Relaxed structures from a DFT study of Co(CH2CHCH2)(CO)3 adsorbed on Al/Co-terminated CoAl(110)

They can include metastable forms and reference structures, such as a clean host or a free molecule. Learned potentials proposed many of the starting structures, and made any amorphous part.

A slab (Al56C6Co57H5O3), relaxed in rev-vdW-DF2 with the first 56 atoms held:
127
Lattice="13.9062 0 0 -4.6354 11.472 0 0 0 27.5" pbc="T T F"
Al 0 0 6
Al 6.953 0 6
Co 4.635 0.819 6
Co 11.589 0.819 6
Al 2.318 1.639 6
Al 9.271 1.639 6
Co 0 2.458 6
Co 6.953 2.458 6
Al 4.635 3.278 6
Al 11.589 3.278 6
Co 2.318 4.097 6
Co 9.271 4.097 6
Al 0 4.917 6
Al 6.953 4.917 6
Co -2.318 5.736 6
Co 4.635 5.736 6
Al 2.318 6.555 6
Al 9.271 6.555 6
Co 0 7.375 6
Co 6.953 7.375 6
Al -2.318 8.194 6
Al 4.635 8.194 6
Co 2.318 9.014 6
Co 9.271 9.014 6
Al 0 9.833 6
Al 6.953 9.833 6
Co -2.318 10.653 6
Co 4.635 10.653 6
Al 3.477 0 8.007
Al 10.43 0 8.007
Co 1.159 0.819 8.007
Co 8.112 0.819 8.007
Al 5.794 1.639 8.007
Al 12.747 1.639 8.007
Co 3.477 2.458 8.007
Co 10.43 2.458 8.007
Al 1.159 3.278 8.007
Al 8.112 3.278 8.007
Co -1.159 4.097 8.007
Co 5.794 4.097 8.007
Al 3.477 4.917 8.007
Al 10.43 4.917 8.007
Co 1.159 5.736 8.007
Co 8.112 5.736 8.007
Al -1.159 6.555 8.007
Al 5.794 6.555 8.007
Co 3.477 7.375 8.007
Co 10.43 7.375 8.007
Al 1.159 8.194 8.007
Al 8.112 8.194 8.007
Co -1.159 9.014 8.007
Co 5.794 9.014 8.007
Al -3.477 9.833 8.007
Al 3.477 9.833 8.007
Co 1.159 10.653 8.007
Co 8.112 10.653 8.007
Al 6.962 0.011 9.996
Co 4.637 0.821 9.99
Co 11.591 0.818 9.993
Al 2.316 1.633 10.008
Al 9.276 1.639 10.018
Co 0 2.459 9.998
Co 6.96 2.461 9.993
Al 4.641 3.272 10.014
Al 11.591 3.278 10.013
Co 2.308 4.102 9.998
Co 9.274 4.097 9.994
Al 0.007 4.915 10.031
Al 6.956 4.92 10.007
Co -2.317 5.736 9.991
Co 4.632 5.75 10.004
Al 2.323 6.554 10
Al 9.264 6.552 10.014
Co 0.001 7.372 9.989
Co 6.945 7.376 9.999
Al -2.317 8.194 10.029
Al 4.626 8.189 10.047
Co 2.318 9.017 9.989
Co 9.269 9.01 9.995
Al -0.015 9.844 10.024
Al 6.951 9.829 10.013
Co -2.312 10.632 10.014
Co 4.64 10.648 9.99
Al -4.635 11.47 10.02
Co 1.172 0.822 11.94
Co 8.107 0.814 11.937
Co 3.469 2.422 11.931
Co 10.445 2.461 11.938
Co -1.169 4.095 11.945
Co 5.834 4.099 11.93
Co 8.096 5.726 11.939
Co 10.409 7.365 11.93
Co 8.099 10.645 11.938
Co 1.203 10.702 11.909
Co 1.252 5.754 11.996
Co 3.401 7.299 12.031
Al 1.115 8.271 11.974
Co -1.171 8.982 12.036
Co 5.804 9.019 11.952
Al 10.426 0.012 12.13
Al 12.759 1.63 12.134
Al 5.797 1.662 12.141
Al 1.163 3.281 12.131
Al 8.13 3.265 12.14
Al 3.539 4.827 12.07
Al 10.418 4.916 12.132
Al -1.149 6.542 12.062
Al 5.776 6.56 12.147
Al 8.108 8.183 12.133
Al -3.497 9.836 12.122
Al 3.497 9.827 12.095
Al -1.144 11.459 12.12
C 1.797 7.021 13.591
H 1.432 5.911 13.761
H 2.916 7.156 13.845
C -0.567 8.083 13.883
H -1.078 7.156 14.218
C 0.894 8.024 14.266
H -1.083 8.896 14.418
H 1.338 9.026 14.369
Co 1.616 6.811 15.701
C 2.732 5.524 16.215
C 0.073 6.111 16.233
O 3.461 4.683 16.517
O -0.906 5.683 16.675
C 2.272 8.15 16.662
O 2.65 8.996 17.351

A slab (Al56C6Co57H5O3), relaxed in rev-vdW-DF2 with the first 56 atoms held:
127
Lattice="13.9062 0 0 -4.6354 11.472 0 0 0 27.5" pbc="T T F"
Al 0 0 6
Al 6.953 0 6
Co 4.635 0.819 6
Co 11.589 0.819 6
Al 2.318 1.639 6
Al 9.271 1.639 6
Co 0 2.458 6
Co 6.953 2.458 6
Al 4.635 3.278 6
Al 11.589 3.278 6
Co 2.318 4.097 6
Co 9.271 4.097 6
Al 0 4.917 6
Al 6.953 4.917 6
Co -2.318 5.736 6
Co 4.635 5.736 6
Al 2.318 6.555 6
Al 9.271 6.555 6
Co 0 7.375 6
Co 6.953 7.375 6
Al -2.318 8.194 6
Al 4.635 8.194 6
Co 2.318 9.014 6
Co 9.271 9.014 6
Al 0 9.833 6
Al 6.953 9.833 6
Co -2.318 10.653 6
Co 4.635 10.653 6
Al 3.477 0 8.007
Al 10.43 0 8.007
Co 1.159 0.819 8.007
Co 8.112 0.819 8.007
Al 5.794 1.639 8.007
Al 12.747 1.639 8.007
Co 3.477 2.458 8.007
Co 10.43 2.458 8.007
Al 1.159 3.278 8.007
Al 8.112 3.278 8.007
Co -1.159 4.097 8.007
Co 5.794 4.097 8.007
Al 3.477 4.917 8.007
Al 10.43 4.917 8.007
Co 1.159 5.736 8.007
Co 8.112 5.736 8.007
Al -1.159 6.555 8.007
Al 5.794 6.555 8.007
Co 3.477 7.375 8.007
Co 10.43 7.375 8.007
Al 1.159 8.194 8.007
Al 8.112 8.194 8.007
Co -1.159 9.014 8.007
Co 5.794 9.014 8.007
Al -3.477 9.833 8.007
Al 3.477 9.833 8.007
Co 1.159 10.653 8.007
Co 8.112 10.653 8.007
Al -0.001 0 10.016
Al 6.954 0 10.014
Co 4.636 0.82 9.993
Co 11.588 0.819 9.994
Al 2.318 1.64 10.016
Al 9.271 1.639 10.015
Co 0 2.458 9.995
Co 6.953 2.459 9.994
Al 4.636 3.279 10.013
Al 11.588 3.278 10.016
Co 2.318 4.099 9.992
Co 9.271 4.097 9.995
Al 0 4.918 10.015
Al 6.953 4.917 10.016
Co -2.318 5.736 9.995
Co 4.635 5.737 9.994
Al 2.318 6.556 10.016
Al 9.271 6.555 10.015
Co 0 7.376 9.996
Co 6.953 7.375 9.994
Al -2.318 8.194 10.016
Al 4.636 8.195 10.016
Co 2.319 9.014 9.994
Co 9.27 9.013 9.992
Al 0 9.833 10.015
Al 6.953 9.833 10.015
Co -2.317 10.654 9.997
Co 4.636 10.653 9.994
Co 1.159 0.82 11.944
Co 8.112 0.82 11.936
Co 3.48 2.462 11.934
Co 10.428 2.458 11.938
Co -1.159 4.097 11.938
Co 5.792 4.097 11.937
Co 1.158 5.739 11.939
Co 8.112 5.736 11.938
Co 3.478 7.376 11.939
Co 10.428 7.372 11.938
Co -1.159 9.015 11.94
Co 5.795 9.014 11.939
Co 1.162 10.654 11.934
Co 8.11 10.652 11.939
Al 3.484 0.004 12.132
Al 10.429 0 12.133
Al 5.796 1.641 12.134
Al 12.744 1.639 12.127
Al 1.161 3.283 12.12
Al 8.11 3.278 12.134
Al 3.476 4.918 12.132
Al 10.429 4.915 12.133
Al -1.16 6.554 12.133
Al 5.795 6.555 12.131
Al 1.162 8.196 12.131
Al 8.112 8.194 12.132
Al -3.48 9.829 12.115
Al 3.478 9.834 12.132
H 1.481 0.765 14.297
C 1.465 0.891 15.392
O 5.6 1.431 15.418
H 2.554 2.76 15.353
O -0.931 8.913 15.491
C 4.608 0.926 15.729
C -1.169 10.007 15.772
H -3.952 10.381 15.786
C 2.086 2.007 15.992
C -3.597 11.311 16.234
Co 3.115 0.187 16.296
H 1.772 2.353 16.978
H 0.65 0.055 17.23
C 3.275 0.205 18.088
O 3.43 0.185 19.229

A slab (Al56C6Co57H5O3), relaxed in rev-vdW-DF2 with the first 56 atoms held:
127
Lattice="13.9062 0 0 -4.6354 11.472 0 0 0 27.5" pbc="T T F"
Al 0 0 6
Al 6.953 0 6
Co 4.635 0.819 6
Co 11.589 0.819 6
Al 2.318 1.639 6
Al 9.271 1.639 6
Co 0 2.458 6
Co 6.953 2.458 6
Al 4.635 3.278 6
Al 11.589 3.278 6
Co 2.318 4.097 6
Co 9.271 4.097 6
Al 0 4.917 6
Al 6.953 4.917 6
Co -2.318 5.736 6
Co 4.635 5.736 6
Al 2.318 6.555 6
Al 9.271 6.555 6
Co 0 7.375 6
Co 6.953 7.375 6
Al -2.318 8.194 6
Al 4.635 8.194 6
Co 2.318 9.014 6
Co 9.271 9.014 6
Al 0 9.833 6
Al 6.953 9.833 6
Co -2.318 10.653 6
Co 4.635 10.653 6
Al 3.477 0 8.007
Al 10.43 0 8.007
Co 1.159 0.819 8.007
Co 8.112 0.819 8.007
Al 5.794 1.639 8.007
Al 12.747 1.639 8.007
Co 3.477 2.458 8.007
Co 10.43 2.458 8.007
Al 1.159 3.278 8.007
Al 8.112 3.278 8.007
Co -1.159 4.097 8.007
Co 5.794 4.097 8.007
Al 3.477 4.917 8.007
Al 10.43 4.917 8.007
Co 1.159 5.736 8.007
Co 8.112 5.736 8.007
Al -1.159 6.555 8.007
Al 5.794 6.555 8.007
Co 3.477 7.375 8.007
Co 10.43 7.375 8.007
Al 1.159 8.194 8.007
Al 8.112 8.194 8.007
Co -1.159 9.014 8.007
Co 5.794 9.014 8.007
Al -3.477 9.833 8.007
Al 3.477 9.833 8.007
Co 1.159 10.653 8.007
Co 8.112 10.653 8.007
Al 0.005 0.005 10.038
Al 6.962 -0.001 10.001
Co 4.63 0.827 10.003
Co 11.592 0.819 9.993
Al 2.319 1.635 10.02
Al 9.27 1.639 10.019
Co 0.006 2.453 10.002
Co 6.95 2.463 9.989
Al 11.582 3.278 10.005
Co 2.325 4.078 10.008
Co 9.266 4.095 9.995
Al -0.009 4.93 10.008
Al 6.95 4.916 10.012
Co 4.636 5.73 9.993
Co 11.581 5.737 9.993
Al 2.32 6.559 10.005
Al 9.268 6.555 10.02
Co -0.001 7.376 9.991
Co 6.954 7.375 9.994
Al -2.321 8.19 10.006
Al 4.64 8.194 10.018
Co 2.327 9.011 9.991
Co 9.27 9.018 9.995
Al 0.009 9.821 10.007
Al 6.956 9.835 10.012
Co -2.328 10.66 10
Co 4.64 10.654 9.994
Al 4.625 3.272 10.051
Co 8.102 0.811 11.939
Co 10.433 2.468 11.938
Co -1.187 4.094 11.924
Co 5.804 4.111 11.948
Co 8.098 5.726 11.94
Co 1.17 5.768 11.924
Co 3.47 7.377 11.938
Co 10.439 7.38 11.94
Co -1.167 8.979 11.927
Co 5.809 9.023 11.939
Co 1.2 10.65 11.916
Co 8.102 10.648 11.943
Co 1.226 0.844 12.037
Al 1.104 3.367 12.049
Al -1.095 11.379 12.043
Al 10.422 0.01 12.13
Al 5.804 1.641 12.074
Al 12.741 1.644 12.101
Co 3.4 2.402 12.114
Al 8.117 3.268 12.138
Al 3.474 4.931 12.098
Al 10.416 4.926 12.135
Al -1.154 6.539 12.137
Al 5.789 6.571 12.133
Al 1.158 8.207 12.137
Al 8.119 8.183 12.131
Al -3.474 9.83 12.119
Al 3.495 9.824 12.139
C 2.014 2.024 13.64
H 1.415 1.037 13.794
C 3.409 1.883 14.079
H 1.458 2.823 14.176
H 3.924 2.866 14.402
H 4.929 0.343 14.577
C 3.92 0.713 14.793
H -1.426 11.372 14.982
Co 3.948 2.235 16.12
C 5.704 2.089 16.391
O 6.819 1.959 16.651
C 3.701 3.873 16.749
C 2.741 1.432 17.124
O 3.529 4.942 17.142
O 2.007 0.887 17.83

A slab (Al56C6Co57H5O3), relaxed in rev-vdW-DF2 with the first 56 atoms held:
127
Lattice="13.9062 0 0 -4.6354 11.472 0 0 0 27.5" pbc="T T F"
Al 0 0 6
Al 6.953 0 6
Co 4.635 0.819 6
Co 11.589 0.819 6
Al 2.318 1.639 6
Al 9.271 1.639 6
Co 0 2.458 6
Co 6.953 2.458 6
Al 4.635 3.278 6
Al 11.589 3.278 6
Co 2.318 4.097 6
Co 9.271 4.097 6
Al 0 4.917 6
Al 6.953 4.917 6
Co -2.318 5.736 6
Co 4.635 5.736 6
Al 2.318 6.555 6
Al 9.271 6.555 6
Co 0 7.375 6
Co 6.953 7.375 6
Al -2.318 8.194 6
Al 4.635 8.194 6
Co 2.318 9.014 6
Co 9.271 9.014 6
Al 0 9.833 6
Al 6.953 9.833 6
Co -2.318 10.653 6
Co 4.635 10.653 6
Al 3.477 0 8.007
Al 10.43 0 8.007
Co 1.159 0.819 8.007
Co 8.112 0.819 8.007
Al 5.794 1.639 8.007
Al 12.747 1.639 8.007
Co 3.477 2.458 8.007
Co 10.43 2.458 8.007
Al 1.159 3.278 8.007
Al 8.112 3.278 8.007
Co -1.159 4.097 8.007
Co 5.794 4.097 8.007
Al 3.477 4.917 8.007
Al 10.43 4.917 8.007
Co 1.159 5.736 8.007
Co 8.112 5.736 8.007
Al -1.159 6.555 8.007
Al 5.794 6.555 8.007
Co 3.477 7.375 8.007
Co 10.43 7.375 8.007
Al 1.159 8.194 8.007
Al 8.112 8.194 8.007
Co -1.159 9.014 8.007
Co 5.794 9.014 8.007
Al -3.477 9.833 8.007
Al 3.477 9.833 8.007
Co 1.159 10.653 8.007
Co 8.112 10.653 8.007
Al 0.001 0 10.016
Al 6.952 0 10.013
Co 4.635 0.82 9.994
Co 11.587 0.819 9.997
Al 2.318 1.639 10.015
Al 9.27 1.638 10.016
Co 0.001 2.459 9.992
Co 6.952 2.458 9.992
Al 4.635 3.278 10.016
Al 11.589 3.279 10.016
Co 2.317 4.097 9.994
Co 9.271 4.097 9.996
Al 0 4.917 10.015
Al 6.952 4.917 10.015
Co -2.318 5.737 9.994
Co 4.635 5.736 9.994
Al 2.317 6.555 10.016
Al 9.271 6.556 10.016
Co 0 7.375 9.995
Co 6.953 7.374 9.994
Al -2.318 8.195 10.016
Al 4.635 8.193 10.014
Co 2.318 9.014 9.994
Co 9.271 9.014 9.996
Al 0 9.833 10.015
Al 6.953 9.832 10.015
Co -2.318 10.653 9.995
Co 4.635 10.652 9.993
Co 1.162 0.82 11.938
Co 8.108 0.817 11.934
Co 3.476 2.458 11.938
Co 10.43 2.458 11.944
Co -1.157 4.099 11.939
Co 5.792 4.098 11.939
Co 1.157 5.736 11.939
Co 8.111 5.735 11.939
Co 3.477 7.375 11.937
Co 10.429 7.377 11.939
Co -1.158 9.014 11.938
Co 5.792 9.011 11.935
Co 1.161 10.653 11.937
Co 8.111 10.653 11.94
Al 3.479 0 12.133
Al 5.794 1.639 12.132
Al 12.754 1.64 12.112
Al 1.159 3.279 12.132
Al 8.106 3.277 12.121
Al 3.475 4.917 12.132
Al 10.43 4.92 12.127
Al -1.159 6.557 12.133
Al 5.794 6.555 12.133
Al 1.159 8.195 12.134
Al 8.11 8.192 12.131
Al -3.474 9.834 12.133
Al 3.475 9.832 12.135
Al 5.789 11.466 12.132
H 10.38 2.135 14.28
C 10.339 2.202 15.38
O 3.724 10.024 15.445
H 8.201 1.877 15.48
O 8.127 10.322 15.46
H 12.49 2.201 15.636
C 4.559 10.766 15.742
C 7.201 10.947 15.748
C 9.113 2.037 16.061
C 11.525 2.216 16.147
Co 10.44 0.413 16.288
H 8.97 2.466 17.054
H 11.531 2.66 17.144
C 10.431 0.279 18.083
O 10.433 0.134 19.225
